Relaxed surfaces of Cs7In8Sb8As3Te (P21)

Miller indices refer to the conventional cell with roughly a = 15.5 Å, b = 7.4 Å, c = 17.9 Å, beta = 91.0°. A slab's termination, or an adsorbate's site, needn't be the most stable one. Unless it was free, the lattice is the bulk crystal's, which may come from another functional.

A (110) slab (12 As, 28 Cs, 32 In, 32 Sb and 4 Te atoms), relaxed in r2SCAN+rVV10 with the first 54 atoms held:
108
Lattice="17.138 0 0 -0.4252 17.8849 0 0 0 31.3562" pbc="T T F"
Sb 7.794 10.272 12.488
Cs 9.608 2.667 12.559
Cs 0.245 5.912 12.748
In 5.158 1.241 12.771
In 4.945 10.112 12.795
Sb -0.074 10.443 12.805
Sb 2.464 2.449 12.943
Sb 3.712 7.508 12.901
Sb 12.369 10.362 12.976
Cs 1.918 13.603 13.034
In 14.798 8.766 13.303
In 14.546 17.719 13.41
Cs 10.047 13.304 13.534
As 10.558 6.434 13.9
Sb 13.07 15.408 14.07
Cs 13.439 4.25 14.346
In 9.025 8.584 14.465
Cs 5.693 15.184 14.939
In 8.578 17.558 14.881
Cs 4.753 4.536 15.008
As 4.086 11.401 14.965
Sb 6.693 1.33 15.205
In 1.549 10.235 15.178
In 1.834 1.309 15.406
Te 16.035 1.458 15.508
Sb 2.492 7.559 15.468
Sb 11.127 10.253 15.531
Cs 14.639 11.929 15.617
Sb 14.834 7.396 15.818
Sb 2.064 16.496 15.817
Sb 11.202 1.307 15.916
In 11.966 7.574 16.036
In 11.53 16.496 16.122
Sb 6.95 7.566 16.17
Cs 7.498 11.509 16.399
As 9.086 15.332 16.362
Cs 9.074 4.458 16.45
In 4.621 9.228 16.475
In 4.656 0.244 16.917
Cs 0.34 4.726 16.877
As 0.368 11.087 17.398
As 3.163 2.447 17.486
Cs 3.004 13.317 17.753
In 15.846 9.043 17.929
In 16 0.088 18.026
Cs 11.346 13.04 18.144
As 10.978 6.67 18.328
Sb 0.823 16.446 18.368
Sb 9.984 1.299 18.48
Te 13.286 16.32 18.476
In 8.487 7.695 18.589
In 8.295 16.566 18.572
Cs 4.092 6.254 18.82
Sb 5.436 16.446 18.892
Cs 9.125 15.754 7.939
Sb 9.815 1.782 8.386
Te 2.063 1.513 8.679
In 12.144 0.503 8.965
Sb 5.495 16.57 9.051
In 4.763 1.18 9.266
Sb 14.717 1.812 9.33
Cs 12.406 4.758 9.364
As 12.348 15.741 9.467
In 14.574 17.021 9.906
Cs 3.468 4.823 10.02
In 7.979 0.496 10.129
As 3.779 11.068 10.519
Cs 6.354 13.189 10.701
As 6.365 2.627 10.784
Cs 14.46 12.962 11.056
In 2.087 0.26 11.217
As 14.344 6.895 11.395
In 2.146 9.452 11.479
Sb 4.081 16.55 11.551
Cs 7.329 6.674 11.743
Sb 13.285 1.493 11.813
Te 16.579 16.37 11.775
In 11.503 16.622 11.899
Sb 8.662 16.608 12.127
In 12.088 7.665 12.261
In 1.544 1.284 19.111
Sb 4.609 10.106 19.239
Cs 14.118 5.539 19.396
In 1.781 10.008 19.424
Sb 13.773 10.435 19.421
Sb 0.403 7.3 19.608
Cs 6.375 2.222 19.695
Sb 9.137 10.287 19.746
Cs 16.074 13.517 19.936
Sb 16.218 2.157 19.951
In 11.644 8.603 20.04
In 11.097 17.363 19.963
Cs 6.699 13.332 20.429
As 7.398 6.288 20.593
Sb 9.6 15.406 21.014
Cs 10.402 4.247 21.109
In 5.764 8.345 21.261
In 15.727 9.765 21.302
As 0.887 11.001 21.791
In 9.143 7.722 22.1
Cs 1.397 4.291 22.171
Sb 16.159 7.147 22.161
Sb 7.776 10.198 22.275
In 1.576 8.435 22.388
Sb 11.867 7.481 22.62
Cs 11.362 11.438 22.697
Sb 3.909 7.182 23.057
Cs 4.128 11.077 23.305

A (110) slab (18 As, 42 Cs, 48 In, 48 Sb and 6 Te atoms), relaxed in r2SCAN+rVV10 with the first 53 atoms held:
162
Lattice="17.138 0 0 -0.4252 17.8849 0 0 0 38.0474" pbc="T T F"
Sb 14.834 7.396 15.818
Sb 2.064 16.496 15.817
Sb 11.202 1.307 15.916
In 11.966 7.574 16.036
In 11.53 16.496 16.122
Sb 6.95 7.566 16.17
Cs 7.498 11.509 16.399
As 9.086 15.332 16.362
Cs 9.074 4.458 16.45
In 4.621 9.228 16.475
In 4.656 0.244 16.917
Cs 0.34 4.726 16.877
As 0.368 11.087 17.398
As 3.163 2.447 17.486
Cs 3.004 13.317 17.753
In 15.846 9.043 17.929
In 16 0.088 18.026
Cs 11.346 13.04 18.144
As 10.978 6.67 18.328
Sb 0.823 16.446 18.368
Sb 9.984 1.299 18.48
Te 13.286 16.32 18.476
In 8.487 7.695 18.589
In 8.295 16.566 18.572
Cs 4.092 6.254 18.82
Sb 5.436 16.446 18.892
Sb 4.577 10.196 19.179
Cs 6.392 2.591 19.251
Cs 14.167 5.836 19.439
In 1.942 1.165 19.462
In 1.729 10.035 19.487
Sb 13.848 10.366 19.496
Sb 16.386 2.372 19.634
Sb 0.495 7.432 19.592
Sb 9.152 10.285 19.667
Cs 15.84 13.526 19.725
In 11.582 8.689 19.994
In 11.33 17.642 20.101
Cs 6.83 13.227 20.225
As 7.342 6.358 20.592
Sb 9.854 15.332 20.761
Cs 10.223 4.173 21.037
In 5.809 8.507 21.157
Cs 2.476 15.108 21.63
In 5.362 17.482 21.572
Cs 1.536 4.459 21.699
As 0.869 11.325 21.656
Sb 3.477 1.253 21.896
In 15.47 10.158 21.869
In 15.755 1.233 22.097
Te 12.819 1.381 22.199
Sb 16.413 7.482 22.159
Sb 7.91 10.176 22.222
Cs 9.267 15.885 7.956
Sb 9.947 1.884 8.434
Te 2.125 1.515 8.674
In 12.283 0.619 9.046
Sb 5.619 16.667 9.023
In 4.829 1.246 9.282
Cs 12.485 4.83 9.287
Sb 14.849 1.906 9.495
As 12.472 15.841 9.465
Cs 3.423 4.869 10.013
In 14.688 17.103 10.018
In 8.069 0.604 10.135
As 3.769 10.943 10.428
Cs 6.335 13.108 10.384
As 6.432 2.723 10.785
Cs 14.445 12.984 11.068
In 2.175 0.278 11.225
As 14.286 6.899 11.418
Sb 4.218 16.635 11.531
In 2.069 9.511 11.597
Cs 7.267 6.704 11.746
Te 16.695 16.351 11.85
In 11.562 16.673 11.894
Sb 13.421 1.474 11.965
Sb 8.717 16.646 12.091
In 12.029 7.646 12.339
Sb 7.806 10.328 12.408
Cs 9.717 2.798 12.541
In 5.011 10.163 12.71
Cs 2.163 13.477 12.657
In 5.25 1.348 12.775
Sb 2.528 2.472 12.941
Cs 0.138 5.845 12.852
Sb 3.632 7.498 12.908
Sb -0.163 10.568 12.907
Sb 12.362 10.359 13.016
In 14.826 8.754 13.288
Cs 9.985 13.252 13.399
In 14.667 17.622 13.556
As 10.374 6.439 13.896
Sb 13.074 15.368 14.023
Cs 13.394 4.321 14.406
In 8.942 8.731 14.439
In 8.609 17.546 14.845
Cs 5.698 15.14 14.85
Cs 4.815 4.579 14.994
As 4.078 11.38 14.951
Sb 6.73 1.317 15.214
In 1.582 10.267 15.213
In 1.89 1.313 15.398
Te 16.08 1.483 15.522
Sb 2.454 7.549 15.494
Sb 11.137 10.259 15.577
Cs 14.639 11.974 15.642
Cs 11.384 11.975 22.332
Sb 15.965 16.411 22.412
Sb 8.025 1.228 22.549
Sb 11.602 7.28 22.49
In 8.73 7.497 22.698
Sb 3.711 7.502 22.829
In 8.274 16.386 22.779
As 5.852 15.278 23.076
Cs 5.778 4.339 23.155
In 1.394 9.153 23.182
Cs 4.276 11.451 23.153
In 1.488 0.026 23.617
Cs 14.24 4.545 23.615
As 14.277 10.995 24.105
As 0.073 2.35 24.188
In 12.56 8.984 24.521
Cs -0.147 13.304 24.56
In 12.692 0.022 24.756
As 7.733 6.571 24.956
Sb 14.705 16.359 24.95
Sb 6.858 1.237 25.126
Cs 7.882 13.067 25.098
Te 10.101 16.075 25.066
In 5.244 7.595 25.23
In 4.989 16.463 25.35
Cs 0.802 6.069 25.576
Sb 2.184 16.327 25.642
In 15.493 1.182 25.729
Sb 1.374 10.006 25.943
Cs 10.857 5.384 26.03
In 15.675 9.898 26.11
Sb 10.495 10.363 26.06
Sb 14.248 7.218 26.243
Cs 3.215 2.115 26.332
Sb 5.873 10.154 26.474
In 7.916 17.206 26.539
Cs 12.863 13.423 26.613
Sb 13.04 2.041 26.677
In 8.415 8.47 26.691
As 4.159 6.158 27.217
Cs 3.483 13.241 27.29
Cs 7.175 4.109 27.773
Sb 6.302 15.483 27.823
In 2.518 8.197 27.932
In 12.465 9.652 27.917
As 14.761 10.874 28.478
In 5.913 7.569 28.741
Sb 12.868 7.035 28.798
Cs 15.252 4.171 28.899
In 15.434 8.294 29.032
Sb 4.519 10.023 29.002
Sb 8.64 7.328 29.267
Cs 8.143 11.196 29.455
Sb 0.633 7.034 29.703
Cs 0.853 10.902 29.999

A (11-1) slab (12 As, 28 Cs, 32 In, 32 Sb and 4 Te atoms), relaxed in r2SCAN+rVV10 with the first 51 atoms held:
108
Lattice="17.138 0 0 -3.6416 19.024 0 0 0 30.6166" pbc="T T F"
Cs 14.639 12.34 12.517
Sb 13.2 1.114 12.646
In 9.025 8.804 12.616
In -1.563 18.845 12.647
In 1.549 10.6 12.703
As 10.558 6.593 12.843
Cs 9.608 2.595 12.913
Sb 11.127 10.741 13.026
Sb 2.464 2.525 13.348
Cs 7.498 12.222 13.397
Sb 0.823 17.536 13.504
In 5.158 1.334 13.612
Te 13.286 17.456 13.649
In 8.295 17.72 13.653
Sb 2.492 8.197 13.915
Cs 13.439 4.705 14.029
Cs 3.004 14.39 14.029
Sb 5.436 17.721 13.994
Sb 14.834 8.167 14.3
In 4.621 10.114 14.271
In 11.966 8.411 14.442
Cs 4.753 5.205 14.548
As 0.368 12.179 14.481
Cs 11.346 14.268 14.492
Sb 6.95 8.45 14.57
In 14.972 0.242 14.705
In -1.292 10.452 15.697
Cs -1.298 15.28 15.801
Sb 6.693 2.273 15.86
Cs 9.074 5.64 15.925
In 9.004 0.609 16.139
In 1.834 2.325 16.055
Te 16.035 2.5 16.099
Sb 9.854 17.335 16.136
Cs 0.34 6.04 16.23
Cs 6.83 15.176 16.375
Sb 11.202 2.502 16.534
Sb 4.577 11.971 16.461
Sb 13.848 12.242 16.699
In 8.487 9.423 16.789
In 1.729 11.928 16.806
As 10.978 8.371 16.905
Sb 9.152 12.226 16.887
Cs 2.476 17.431 17.029
Sb -1.152 18.968 17.388
Cs 4.092 8.154 17.512
As 3.163 4.122 17.602
In 11.956 0.051 17.674
In 4.656 1.859 17.844
Sb 0.495 9.529 17.82
In 11.582 10.847 17.755
As 4.057 9.593 8.058
Cs 2.295 12.668 9.09
Cs 12.573 3.181 9.227
Sb 9.84 -0.001 9.374
In 2.241 8.708 9.595
Cs 10.21 12.911 9.697
Te 2.051 0.092 9.797
Cs 3.48 3.645 9.802
Sb 7.921 9.796 10.179
Sb 14.665 0.268 10.341
As 14.356 6.1 10.417
Sb -0.08 10.102 10.4
In 8.51 17.953 10.39
In 1.102 19.013 10.404
In 5.13 9.787 10.519
Sb 12.439 9.991 10.6
Cs 5.763 15.17 10.636
Cs 7.353 6.098 10.653
In 12.123 7.214 10.898
Sb 2.19 16.589 11.145
In 11.644 16.595 11.221
As 6.402 1.841 11.274
In 14.894 8.537 11.424
Sb 3.766 7.28 11.55
In 4.36 18.611 11.468
As 9.047 15.769 11.925
Cs 0.243 5.678 12.025
As 4.058 11.649 12.134
Cs 14.143 7.843 18.332
As 5.873 18.085 18.327
As 0.885 13.83 18.63
In -1.373 12.406 18.691
Sb 9.942 3.43 18.873
In 15.818 2.179 18.978
In 5.771 11.094 18.975
Cs 11.468 14.48 19.135
As 7.36 8.899 19.161
Sb 7.862 13.13 19.3
In 1.497 3.522 19.494
Sb 1.083 0.726 19.738
Cs 4.26 14.497 19.722
Cs 6.399 4.603 19.834
In 8.537 0.981 19.941
Te 13.618 0.618 19.989
Sb -0.91 4.793 19.97
In 9.146 10.719 20.071
In 1.672 11.664 20.141
Sb 5.758 0.918 20.268
Sb -0.797 10.233 20.329
Cs 10.397 7.099 20.354
Sb 11.865 10.714 20.581
Cs -0.19 16.994 20.729
In 11.377 2.172 20.933
Sb 4.009 10.743 21.16
Cs 1.55 7.499 21.261
Cs 7.634 17.045 21.315
Sb 9.546 1.167 22.661

A (11-1) slab (12 As, 28 Cs, 32 In, 32 Sb and 4 Te atoms), relaxed in r2SCAN+rVV10 with the first 51 atoms held:
108
Lattice="17.138 0 0 -3.6416 19.024 0 0 0 30.6166" pbc="T T F"
Cs 14.639 12.34 12.517
Sb 13.2 1.114 12.646
In 9.025 8.804 12.616
In -1.563 18.845 12.647
In 1.549 10.6 12.703
As 10.558 6.593 12.843
Cs 9.608 2.595 12.913
Sb 11.127 10.741 13.026
Sb 2.464 2.525 13.348
Cs 7.498 12.222 13.397
Sb 0.823 17.536 13.504
In 5.158 1.334 13.612
Te 13.286 17.456 13.649
In 8.295 17.72 13.653
Sb 2.492 8.197 13.915
Cs 13.439 4.705 14.029
Cs 3.004 14.39 14.029
Sb 5.436 17.721 13.994
Sb 14.834 8.167 14.3
In 4.621 10.114 14.271
In 11.966 8.411 14.442
Cs 4.753 5.205 14.548
As 0.368 12.179 14.481
Cs 11.346 14.268 14.492
Sb 6.95 8.45 14.57
In 14.972 0.242 14.705
In -1.292 10.452 15.697
Cs -1.298 15.28 15.801
Sb 6.693 2.273 15.86
Cs 9.074 5.64 15.925
In 9.004 0.609 16.139
In 1.834 2.325 16.055
Te 16.035 2.5 16.099
Sb 9.854 17.335 16.136
Cs 0.34 6.04 16.23
Cs 6.83 15.176 16.375
Sb 11.202 2.502 16.534
Sb 4.577 11.971 16.461
Sb 13.848 12.242 16.699
In 8.487 9.423 16.789
In 1.729 11.928 16.806
As 10.978 8.371 16.905
Sb 9.152 12.226 16.887
Cs 2.476 17.431 17.029
Sb -1.152 18.968 17.388
Cs 4.092 8.154 17.512
As 3.163 4.122 17.602
In 11.956 0.051 17.674
In 4.656 1.859 17.844
Sb 0.495 9.529 17.82
In 11.582 10.847 17.755
As 4.026 9.644 8.064
Cs 2.266 12.706 9.111
Cs 12.599 3.139 9.224
Sb 6.225 19.02 9.39
In 2.239 8.71 9.599
Cs 10.233 12.948 9.688
Te 2.061 0.104 9.795
Cs 3.488 3.645 9.808
Sb 7.932 9.836 10.2
Sb 14.692 0.244 10.365
As 14.349 6.102 10.416
Sb -0.088 10.098 10.4
In 8.536 17.935 10.406
In 1.105 19.013 10.407
In 5.134 9.784 10.505
Cs 7.36 6.12 10.611
Sb 12.426 9.995 10.6
Cs 5.779 15.153 10.618
In 12.118 7.217 10.896
Sb 2.198 16.593 11.144
In 11.69 16.534 11.182
As 6.406 1.837 11.271
In 14.889 8.538 11.425
Sb 3.769 7.284 11.549
In 4.372 18.609 11.468
As 9.056 15.762 11.943
Cs 0.243 5.691 12.011
As 4.062 11.64 12.131
Cs 14.141 7.854 18.341
As 5.87 18.083 18.326
As 0.89 13.824 18.629
In -1.367 12.399 18.686
Sb 9.919 3.418 18.867
In 15.814 2.182 18.975
In 5.766 11.1 18.972
Cs 11.471 14.474 19.136
As 7.357 8.905 19.164
Sb 7.86 13.126 19.304
In 1.495 3.523 19.492
Sb 1.082 0.726 19.736
Cs 6.382 4.608 19.83
Cs 4.261 14.52 19.756
In 8.522 0.965 19.937
Te 13.606 0.637 19.996
Sb -0.909 4.794 19.972
In 9.14 10.717 20.068
In 1.679 11.667 20.144
Sb 5.742 0.919 20.278
Cs 10.389 7.09 20.347
Sb -0.79 10.233 20.333
Sb 11.854 10.701 20.583
Cs -0.2 16.992 20.721
In 11.353 2.173 20.932
Sb 4.011 10.733 21.157
Cs 1.555 7.495 21.25
Cs 7.656 17.028 21.294
Sb 9.54 1.127 22.655

A (10-1) slab (6 As, 14 Cs, 16 In, 16 Sb and 2 Te atoms), relaxed in r2SCAN+rVV10:
54
Lattice="7.4245 0 0 0 23.3252 0 0 0 30.8714" pbc="T T F"
Cs 3.676 18.542 8.232
Cs 2.957 10.113 8.678
Te 3.01 22.101 8.897
Sb 6.882 19.666 9.846
In 5.236 21.824 10.476
Sb 0.842 12.486 10.649
Cs 0.209 16.14 10.81
In 1.874 20.506 10.994
Sb 5.519 8.34 11.355
In 5.968 11.161 11.407
Sb 2.678 8.097 11.603
As 3.133 18.196 11.763
In 5.502 19.177 12.441
In 2.127 10.751 12.573
Cs 4.354 5.076 12.967
Sb 4.936 21.939 13.27
As 4.394 11.902 13.394
Sb 2.08 21.953 13.389
Cs 7.233 1.817 14.033
In 5.742 9.454 14.078
In 2.064 19.117 14.082
Sb 7.07 17.619 14.244
Cs 7.37 13.47 14.282
Cs 3.547 15.547 14.256
In 2.076 7.826 14.431
Sb 0.654 5.367 14.744
As 0.777 10.145 14.844
As 4.489 3.264 16.027
Sb 4.366 8.042 16.128
In 5.788 5.583 16.44
Sb 3.357 19.115 16.627
Cs 7.259 21.187 16.615
Cs 3.658 23.264 16.59
In 2.03 3.955 16.794
Cs 3.521 11.592 16.839
In 5.776 17.617 16.789
As 0.682 1.507 17.478
Sb 5.793 14.781 17.483
Sb 1.224 14.795 17.601
Cs 0.641 8.333 17.904
In 5.839 2.658 18.299
In 1.79 17.557 18.43
As 6.845 18.538 19.108
Sb 6.39 5.312 19.268
In 2.256 2.248 19.464
Sb 1.806 5.069 19.516
In 5.586 16.228 19.877
Cs 3.921 20.594 20.061
Sb 4.554 0.923 20.222
In 1.524 14.91 20.396
Sb 3.169 17.068 21.026
Te 6.723 14.633 21.974
Cs 6.669 3.295 22.193
Cs 7.388 18.192 22.639

A (10-1) slab (12 As, 28 Cs, 32 In, 32 Sb and 4 Te atoms), relaxed in r2SCAN+rVV10:
108
Lattice="7.4245 0 0 0 23.3252 0 0 0 42.7142" pbc="T T F"
Cs 3.735 18.569 8.226
Cs 2.842 10.048 8.645
Te 3.057 22.12 8.925
Sb 6.923 19.679 9.863
In 5.281 21.837 10.503
Sb 0.716 12.452 10.577
Cs 0.289 16.145 10.805
In 1.923 20.498 11.001
In 5.85 11.129 11.349
Sb 5.403 8.297 11.363
Sb 2.56 8.067 11.592
As 3.191 18.196 11.764
In 2.009 10.74 12.509
In 5.554 19.174 12.458
Cs 4.207 5.031 12.979
As 4.277 11.901 13.327
Sb 4.944 21.942 13.296
Sb 2.097 21.942 13.397
In 5.609 9.476 14.045
In 2.137 19.095 14.097
Cs 7.165 1.768 14.163
Sb 7.127 17.601 14.24
Cs 7.284 13.482 14.26
Cs 3.562 15.564 14.334
In 1.906 7.806 14.412
Sb 0.489 5.345 14.702
As 0.658 10.151 14.782
As 4.393 3.273 16.09
Sb 4.209 8.062 16.095
In 5.665 5.619 16.446
Cs 7.198 21.077 16.406
Sb 3.437 19.127 16.634
In 1.9 3.903 16.746
Cs 3.539 23.284 16.653
Cs 3.45 11.678 16.782
In 5.848 17.59 16.805
Sb 1.283 14.786 17.568
Sb 5.862 14.782 17.581
As 0.588 1.581 17.678
Cs 0.309 8.611 17.86
In 5.695 2.689 18.395
In 1.913 17.478 18.437
As 7.012 18.589 19.06
Sb 1.77 5.279 19.248
Sb 6.351 5.353 19.274
In 1.741 2.483 19.944
In 5.735 16.344 19.913
Cs 3.985 8.291 20.016
Cs 4.088 20.404 20.114
Sb 4.193 1.005 20.18
In 1.978 14.467 20.317
Cs 0.394 22.433 20.45
Te 3.393 12.014 20.715
Sb 3.236 16.893 21.015
Sb 6.949 9.925 21.699
Te 7.105 14.803 21.999
Cs 4.106 4.385 22.264
In 5.69 12.351 22.397
Sb 0.481 2.488 22.534
Cs 0.376 6.413 22.601
Cs 0.273 18.527 22.698
In 5.454 1.01 22.77
In 2.023 10.474 22.802
Sb 2.639 21.464 23.44
Sb 5.482 21.538 23.467
As 3.299 8.229 23.655
In 1.983 0.804 24.319
In 5.625 9.34 24.277
Cs 4.022 18.207 24.854
As 4.3 1.912 25.036
Sb 2.15 12.036 25.133
Sb 4.995 12.031 25.146
In 2.136 9.228 25.91
Cs 7.163 15.139 25.932
In 5.613 22.915 25.969
Cs 7.251 3.533 26.061
Sb 7.149 7.69 26.08
Cs 3.485 5.741 26.309
In 1.953 21.199 26.268
As 0.681 0.22 26.625
Sb 0.497 18.756 26.619
As 4.37 16.666 27.933
Sb 4.201 21.473 28.012
In 5.618 19.012 28.302
Cs 7.275 11.254 28.38
Sb 3.414 9.217 28.474
Cs 3.572 13.336 28.454
Cs 3.452 1.725 28.551
In 5.849 7.723 28.617
In 1.897 17.342 28.669
Sb 5.809 4.875 29.317
Sb 1.232 4.876 29.418
As 0.564 14.917 29.388
Cs 0.495 21.787 29.736
In 5.722 16.078 30.206
In 1.842 7.643 30.256
As 6.903 8.622 30.95
Sb 6.272 18.751 31.122
In 2.138 15.688 31.365
Sb 1.691 18.521 31.351
In 5.635 6.32 31.713
Cs 4.001 10.673 31.91
Sb 4.428 14.366 32.137
In 1.569 4.981 32.211
Sb 3.211 7.138 32.851
Te 6.769 4.698 33.789
Cs 6.554 16.77 34.069
Cs 0.023 8.249 34.488

A (21-2) slab (18 As, 42 Cs, 48 In, 48 Sb and 6 Te atoms), relaxed in r2SCAN+rVV10 with the first 86 atoms held:
162
Lattice="21.4261 0 0 -10.6309 20.6767 0 0 0 32.2115" pbc="T T F"
Cs 3.679 5.97 12.419
Sb 5.415 9.484 12.412
In -0.572 12.402 12.445
Sb -6.206 19.912 12.639
Cs 9.05 3.934 12.688
Cs -1.096 6.351 12.655
Te 19.376 2.65 12.819
Cs 4.055 16.305 12.793
Sb 2.231 12.837 12.881
Sb 6.767 18.848 12.971
Cs 16.389 8.033 13.283
As -2.062 14.432 13.323
In -4.542 13.135 13.408
Sb -1.786 10.023 13.529
In 0.771 2.934 13.605
Sb 12.699 3.011 13.69
In 10.222 10.212 13.653
In 4.668 20.54 13.673
As 2.267 19.273 13.804
Sb 8.643 0.213 14.313
Sb 13.014 10.403 14.341
Cs -3.953 17.265 14.327
Cs 12.137 6.764 14.372
Cs 1.867 9.199 14.473
Sb 6.425 13.868 14.469
As -6.354 14.763 14.465
Sb 5.45 3.615 14.743
In 6.12 11.014 14.735
Cs -8.655 17.731 14.666
In 11.459 0.609 14.763
Cs 7.334 7.283 14.803
As 1.388 5.132 15.079
Sb -3.747 11.124 15.268
Cs 0.733 15.757 15.359
Sb 1.255 0.917 15.496
In 13.322 13.005 15.495
In 18.551 2.693 15.565
Sb 10.939 14.591 15.557
As 8.564 10.396 15.718
In 2.777 12.541 15.69
Sb 18.424 5.499 15.812
In -2.032 13.383 15.811
In 7.74 2.396 15.95
In 2.976 3.195 16.145
Te 16.231 1.133 16.158
In 8.625 13.037 16.209
In 13.869 2.753 16.28
Sb 4.446 14.823 16.274
Cs 7.762 16.857 16.436
Cs -5.659 20.608 16.432
Sb 9.511 4.648 16.553
As 4.402 10.659 16.742
In -0.394 4.8 17.017
Cs -1.466 8.657 17.049
Sb 0.269 12.171 17.041
Cs 3.849 18.524 17.04
In -5.717 15.088 17.074
Sb -0.72 1.921 17.269
Cs 3.905 6.62 17.318
Cs 15.185 9.038 17.284
Te 14.23 5.337 17.449
Cs -1.091 18.991 17.423
Sb -2.915 15.523 17.51
Sb 12.253 0.858 17.601
Cs 11.243 10.72 17.913
In 11.738 15.822 18.038
As -7.207 17.118 17.953
In 17.052 5.62 18.234
Sb 14.495 12.709 18.158
In 10.153 2.55 18.303
Sb 7.553 5.698 18.32
In 5.076 12.899 18.282
As 7.752 1.282 18.433
Sb 3.498 2.9 18.942
Cs 6.992 9.451 19.001
Sb 7.869 13.089 18.97
Cs -9.098 19.951 18.956
Cs -3.278 11.885 19.102
Sb 1.279 16.555 19.099
As 9.927 17.449 19.094
Cs 7.626 20.417 19.296
In 6.314 3.295 19.392
Sb 0.305 6.301 19.373
Cs 2.188 9.969 19.432
In 0.975 13.701 19.364
As -3.758 7.819 19.709
Te -7.526 20.415 8.178
As 3.071 11.661 8.731
In 0.698 10.753 9.28
Cs 1.315 14.568 9.376
In 5.416 0.372 9.475
Sb 11.618 11.04 9.713
As -1.313 12.345 9.745
Cs 12.731 4.29 9.789
Sb 10.567 0.742 9.893
Cs -3.769 15.092 9.911
As 6.599 2.471 10.488
Cs 5.894 12.918 10.535
In 11.493 8.386 10.615
In 2.274 0.055 10.845
Sb 1.153 8.563 10.878
Sb -5.513 11.963 10.909
As 13.873 7.562 10.988
Sb -4.128 18.904 10.952
In -2.99 10.854 11.062
Sb 2.184 2.843 11.203
In 3.103 10.636 11.175
Sb 9.577 12.029 11.404
Te 10.87 19.07 11.43
In 8.213 0.549 11.466
In 7.981 9.721 11.453
In 13.78 10.189 11.573
In 12.584 0.344 11.67
Cs 12.869 14.02 11.812
Sb 14.82 2.094 12.044
Cs -0.552 18.048 11.964
As 9.534 7.79 12.201
Cs 9.019 15.881 12.339
In 4.753 2.127 12.391
In 8.817 20.528 12.532
Sb 12.542 13.822 19.964
Cs -4.496 18.496 19.969
Sb 5.82 17.212 20.13
Sb 17.502 3.628 20.166
In 13.317 5.485 20.183
In 8.23 15.666 20.204
As 3.447 13.06 20.349
In -2.484 15.232 20.364
In -7.066 16.051 20.435
In 2.568 5.098 20.512
Sb 13.01 8.254 20.718
Te 11.129 3.698 20.801
In 8.682 5.069 20.809
In 3.552 15.691 20.806
Sb -0.766 17.572 20.827
In -2.183 5.891 20.897
In 15.607 7.295 21.206
Sb 4.366 7.445 21.245
As -0.773 13.372 21.376
Cs -0.404 2.703 21.469
In 11.11 17.136 21.458
Cs 2.907 19.359 21.494
Cs 9.327 0.604 21.733
Cs 14.97 11.375 21.663
Cs 10.109 11.641 21.818
Sb -4.854 14.937 21.829
Sb 15.459 4.551 21.905
Cs -1.329 9.401 22.126
Sb -7.894 18.267 22.165
Sb 6.981 3.48 22.343
In 0.465 15.549 22.345
Cs 4.033 1.082 22.589
In 4.785 5.139 22.705
Sb 9.579 15.246 22.737
Sb 2.406 8.593 22.919
Cs 6.067 14.059 22.859
As 2.411 4.133 23.098
In 0.909 6.304 23.327
Cs 1.98 12.297 23.593
Sb 2.845 16.071 23.591
Sb -1.793 5.884 23.686
Cs 13.276 15.165 24.08

A (210) slab (12 As, 28 Cs, 32 In, 32 Sb and 4 Te atoms), relaxed in r2SCAN+rVV10 with the first 42 atoms held:
108
Lattice="17.89 0 0 0.4073 21.4222 0 0 0 28.0149" pbc="T T F"
Cs 12.142 21.311 11.796
Sb 10.8 17.622 12.096
Sb 2.797 8.941 12.226
Cs 13.961 9.236 12.225
As 15.926 19.705 12.285
Cs 5.056 19.99 12.285
Sb 1.855 17.873 12.419
Sb 7.825 7.629 12.613
In 8.102 17.043 12.818
In 17.032 17.282 12.829
In 1.526 6.356 12.894
In 10.398 6.365 12.917
Cs 6.562 3.999 12.994
Cs 12.393 14.275 13.287
Sb 10.492 3.56 13.516
Te 1.891 13.152 13.541
Sb 7.856 14.255 13.505
Sb 16.72 2.515 13.558
Cs 2.846 2.031 14.094
In 10.602 10.332 14.121
In 17.179 21.119 14.147
In 8.306 21.142 14.158
In 1.673 10.335 14.36
Sb 1.876 19.831 14.473
As 11.708 7.83 14.72
Sb 7.905 9.588 14.671
Cs 13.581 18.167 14.667
As 7.222 18.718 14.68
Cs 4.829 7.365 14.918
Sb 16.85 9.901 14.935
Cs 13.468 1.68 15.235
Cs 15.452 6.211 15.225
Cs 5.124 12.136 15.316
Sb 10.879 20.788 15.408
Te 16.814 16.354 15.613
As 6.589 1.463 15.692
Sb 1.577 5.656 15.687
In 8.774 3.047 15.766
In 9.479 13.916 15.839
As 11.483 12.128 15.867
In 0.522 14.003 15.912
In 17.757 3.398 16.088
Te 1.856 8.026 8.047
Cs 4.97 2.131 8.981
Cs 13.554 12.86 9.056
As 7.376 13.359 9.119
In 10.639 4.985 9.31
In 8.14 15.764 9.297
As 11.759 2.617 9.499
Sb 7.907 4.561 9.47
In 1.44 5.707 9.462
Cs 15.362 1.235 9.559
Sb 16.761 4.713 9.577
Cs 5.175 7.144 9.713
Cs 13.999 17.844 9.698
Te 16.904 11.198 10.017
Sb 10.883 15.668 10.03
Sb 1.56 0.624 10.057
As 6.881 17.761 10.34
In 0.612 8.931 10.449
As 11.675 7.058 10.478
In 8.905 19.323 10.786
In 9.51 2.674 10.929
In 9.762 8.761 10.868
In 9.164 13.446 11.096
In 0.519 2.961 11.249
Cs 4.632 15.104 11.184
In 0.529 20.106 11.263
Sb 7.721 0.506 11.387
As 2.818 4.5 11.358
Sb 10.931 11.243 11.381
Sb 16.887 6.786 11.54
Cs 6.302 10.995 11.455
Sb 15.746 15.181 11.484
Cs 13.729 4.586 11.821
In 17.507 13.152 11.851
In 9.516 7.728 16.283
In 9.203 18.477 16.441
In 18.052 18.727 16.4
Sb 10.923 16.278 16.575
In 0.432 8.127 16.732
Sb 7.788 5.525 16.758
As 2.787 9.588 16.796
Sb 15.875 20.398 16.817
Sb 16.848 11.857 16.972
Cs 6.321 16.036 17.112
Cs 4.751 20.166 17.129
Cs 13.613 9.575 17.312
Sb 10.478 1.394 17.436
In 7.971 0.122 17.626
As 15.516 3.528 17.718
In 9.926 11.034 17.742
Cs 13.854 14.216 17.73
Sb 2.641 14.346 17.719
Cs 11.732 5.13 17.823
In 1.741 11.756 17.752
Sb 1.531 1.701 17.891
Sb 7.849 12.799 17.925
In 16.676 1.199 18.001
Cs 5.295 3.368 18.468
Cs 6.514 9.229 18.475
Sb 10.227 8.569 18.926
In 17.248 5.108 18.95
Sb 16.61 7.78 18.954
Sb 8.002 19.195 18.969
Cs 11.843 19.39 19.023
Sb 1.724 3.852 19.675
Cs 2.3 7.579 19.976
